Relaxed crystal structures

CuTaCl6 (R3), relaxed in r2SCAN:
{"group": "R3", "cell": {"a": 6.233, "c": 17.869}, "sites": [["Ta", "3a", 0, 0, 0], ["Cu", "3a", 0, 0, 0.3335], ["Cl", "9b", 0.3029, 0.3169, 0.0768], ["Cl", "9b", 0.0114, 0.3158, -0.0766]]}

CuNbCl6 (R-3), relaxed in r2SCAN:
{"group": "R-3", "cell": {"a": 6.121, "c": 16.696}, "sites": [["Nb", "3a", 0, 0, 0], ["Cu", "3b", 0, 0, 0.5], ["Cl", "18f", 0.3116, 0.3232, 0.082]]}

CuPaCl6 (R-3), relaxed in r2SCAN:
{"group": "R-3", "cell": {"a": 6.393, "c": 17.584}, "sites": [["Pa", "3a", 0, 0, 0], ["Cu", "3b", 0, 0, 0.5], ["Cl", "18f", 0.3142, 0.3382, 0.0851]]}

PaCl5 (C2/m), no spin, relaxed in r2SCAN:
{"group": "C2/m", "cell": {"a": 6.568, "b": 19.359, "c": 6.53, "beta": 107.23}, "sites": [["Pa", "4g", 0, 0.1106, 0], ["Cl", "4i", 0.2197, 0, 0.2236], ["Cl", "8j", 0.2414, 0.1935, 0.2472], ["Cl", "8j", 0.7615, 0.1016, 0.2341]]}

CuPaCl6 (R3), relaxed in r2SCAN:
{"group": "R3", "cell": {"a": 6.335, "c": 18.657}, "sites": [["Pa", "3a", 0, 0, 0], ["Cu", "3a", 0, 0, 0.3336], ["Cl", "9b", 0.3251, 0.3389, 0.0791], ["Cl", "9b", 0.0137, 0.3387, -0.0791]]}

CuPaCl6 (P1), no spin, relaxed in r2SCAN:
{"group": "P1", "cell": {"a": 6.847, "b": 6.814, "c": 7.167, "alpha": 95.57, "beta": 62.27, "gamma": 125.49}, "sites": [["Pa", "1a", 0, 0, 0], ["Cu", "1a", 0.4116, 0.5903, -0.0001], ["Cl", "1a", 0.1391, 0.2361, 0.2739], ["Cl", "1a", 0.502, 0.8862, 0.2016], ["Cl", "1a", 0.8163, 0.6131, 0.2295], ["Cl", "1a", 0.1899, 0.4261, 0.7997], ["Cl", "1a", 0.8652, 0.758, 0.7271], ["Cl", "1a", 0.47, 0.0978, 0.7671]]}

CuPaCl6 (P-31m), no spin, relaxed in r2SCAN:
{"group": "P-31m", "cell": {"a": 6.515, "c": 6.287}, "sites": [["Pa", "1a", 0, 0, 0], ["Cu", "1b", 0, 0, 0.5], ["Cl", "6k", 0.308, 0, 0.2547]]}

CuNbCl6 (R3), relaxed in r2SCAN:
{"group": "R3", "cell": {"a": 6.233, "c": 17.8}, "sites": [["Nb", "3a", 0, 0, 0], ["Cu", "3a", 0, 0, 0.3335], ["Cl", "9b", 0.3036, 0.3205, 0.0771], ["Cl", "9b", 0.0149, 0.3196, -0.077]]}

CuPaCl6 (R-3), relaxed in PBEsol:
{"group": "R-3", "cell": {"a": 6.367, "c": 17.353}, "sites": [["Pa", "3a", 0, 0, 0], ["Cu", "3b", 0, 0, 0.5], ["Cl", "18f", 0.3099, 0.34, 0.0855]]}
